Relaxed surfaces of Hf6Ni8Be15 (Fm-3m)

Miller indices refer to the conventional cell with roughly a = 10.9 Å. A slab's termination, or an adsorbate's site, needn't be the most stable one. Unless it was free, the lattice is the bulk crystal's, which may come from another functional.

A (100) slab (30 Be, 12 Hf and 16 Ni atoms), relaxed in RPBE with the first 37 atoms held:
58
Lattice="7.8237 0 0 0 7.8237 0 0 0 24.6922" pbc="T T F"
Ni 1.934 0 6.409
Ni 5.889 0 6.409
Ni 0 1.934 6.409
Ni 0 5.889 6.409
Be 3.912 1.096 6.93
Be 1.096 3.912 6.93
Be 6.728 3.912 6.93
Be 3.912 6.728 6.93
Hf 3.912 3.912 7.21
Be 1.963 1.963 7.614
Be 5.861 1.963 7.614
Be 1.963 5.861 7.614
Be 5.861 5.861 7.614
Hf 0 0 8.175
Be 2.758 0 8.529
Be 5.066 0 8.529
Be 0 2.758 8.529
Be 0 5.066 8.529
Ni 3.912 1.971 9.038
Ni 1.971 3.912 9.038
Ni 5.852 3.912 9.038
Ni 3.912 5.852 9.038
Be 3.912 0 10.41
Hf 1.636 1.636 10.41
Hf 6.188 1.636 10.41
Be 0 3.912 10.41
Be 3.912 3.912 10.41
Hf 1.636 6.188 10.41
Hf 6.188 6.188 10.41
Ni 3.912 1.971 11.782
Ni 1.971 3.912 11.782
Ni 5.852 3.912 11.782
Ni 3.912 5.852 11.782
Be 2.766 0 12.366
Be 5.058 0 12.366
Be 0 2.766 12.366
Be 0 5.058 12.366
Hf 0 0 12.695
Be 1.963 1.963 13.176
Be 5.861 1.963 13.176
Be 1.963 5.861 13.176
Be 5.861 5.861 13.176
Hf 3.912 3.912 13.695
Be 3.912 1.188 13.997
Be 1.188 3.912 13.997
Be 6.636 3.912 13.997
Be 3.912 6.636 13.997
Ni 1.943 0 14.593
Ni 5.881 0 14.593
Ni 0 1.943 14.593
Ni 0 5.881 14.593
Be 0 0 15.587
Be 3.912 0 15.845
Be 0 3.912 15.845
Hf 2.25 2.25 15.882
Hf 5.574 2.25 15.882
Hf 2.25 5.574 15.882
Hf 5.574 5.574 15.882

A (100) slab (30 Be, 12 Hf and 16 Ni atoms), relaxed in RPBE with the first 36 atoms held:
58
Lattice="7.8237 0 0 0 7.8237 0 0 0 24.6922" pbc="T T F"
Be 3.912 0 6.344
Hf 2.252 2.252 6.307
Hf 5.572 2.252 6.307
Be 0 3.912 6.344
Hf 2.252 5.572 6.307
Hf 5.572 5.572 6.307
Be 0 0 6.598
Ni 1.944 0 7.592
Ni 5.879 0 7.592
Ni 0 1.944 7.592
Ni 0 5.879 7.592
Be 3.912 1.188 8.194
Be 1.188 3.912 8.194
Be 6.636 3.912 8.194
Be 3.912 6.636 8.194
Hf 3.912 3.912 8.497
Be 1.956 1.956 9.016
Be 5.868 1.956 9.016
Be 1.956 5.868 9.016
Be 5.868 5.868 9.016
Hf 0 0 9.469
Be 2.766 0 9.827
Be 5.058 0 9.827
Be 0 2.766 9.827
Be 0 5.058 9.827
Ni 3.912 1.971 10.41
Ni 1.971 3.912 10.41
Ni 5.852 3.912 10.41
Ni 3.912 5.852 10.41
Be 3.912 0 11.782
Hf 1.636 1.636 11.782
Hf 6.188 1.636 11.782
Be 0 3.912 11.782
Be 3.912 3.912 11.782
Hf 1.636 6.188 11.782
Hf 6.188 6.188 11.782
Ni 3.912 2.01 13.222
Ni 2.01 3.912 13.222
Ni 5.814 3.912 13.222
Ni 3.912 5.814 13.222
Be 2.764 0 13.673
Be 5.06 0 13.673
Be 0 2.764 13.673
Be 0 5.06 13.673
Hf 0 0 14.026
Be 1.965 1.965 14.6
Be 5.859 1.965 14.6
Be 1.965 5.859 14.6
Be 5.859 5.859 14.6
Hf 3.912 3.912 15.07
Be 3.912 1.09 15.288
Be 1.09 3.912 15.288
Be 6.734 3.912 15.288
Be 3.912 6.734 15.288
Ni 1.93 0 15.794
Ni 5.893 0 15.794
Ni 0 1.93 15.794
Ni 0 5.893 15.794

A (100) slab with C added as an adsorbate (30 Be, 1 C, 12 Hf and 16 Ni atoms), relaxed in RPBE with the first 37 atoms held:
59
Lattice="7.8237 0 0 0 7.8237 0 0 0 24.6922" pbc="T T F"
Ni 1.934 0 6.409
Ni 5.889 0 6.409
Ni 0 1.934 6.409
Ni 0 5.889 6.409
Be 3.912 1.096 6.93
Be 1.096 3.912 6.93
Be 6.728 3.912 6.93
Be 3.912 6.728 6.93
Hf 3.912 3.912 7.21
Be 1.963 1.963 7.614
Be 5.861 1.963 7.614
Be 1.963 5.861 7.614
Be 5.861 5.861 7.614
Hf 0 0 8.175
Be 2.758 0 8.529
Be 5.066 0 8.529
Be 0 2.758 8.529
Be 0 5.066 8.529
Ni 3.912 1.971 9.038
Ni 1.971 3.912 9.038
Ni 5.852 3.912 9.038
Ni 3.912 5.852 9.038
Be 3.912 0 10.41
Hf 1.636 1.636 10.41
Hf 6.188 1.636 10.41
Be 0 3.912 10.41
Be 3.912 3.912 10.41
Hf 1.636 6.188 10.41
Hf 6.188 6.188 10.41
Ni 3.912 1.971 11.782
Ni 1.971 3.912 11.782
Ni 5.852 3.912 11.782
Ni 3.912 5.852 11.782
Be 2.766 0 12.366
Be 5.058 0 12.366
Be 0 2.766 12.366
Be 0 5.058 12.366
Hf 0 0 12.705
Be 1.969 1.969 13.191
Be 5.854 1.969 13.191
Be 1.969 5.854 13.191
Be 5.854 5.855 13.191
Hf 3.912 3.912 13.665
Be 3.912 1.185 13.986
Be 1.185 3.912 13.986
Be 6.639 3.912 13.986
Be 3.912 6.639 13.986
Ni 1.947 0 14.587
Ni 5.876 0 14.587
Ni 0 1.948 14.587
Ni 0 5.876 14.587
Be 0 0 15.569
Be 3.912 0 15.817
Be 0 3.912 15.817
Hf 2.312 2.312 15.899
Hf 5.512 2.312 15.899
Hf 2.312 5.512 15.899
Hf 5.512 5.512 15.899
C 3.912 3.912 16.104
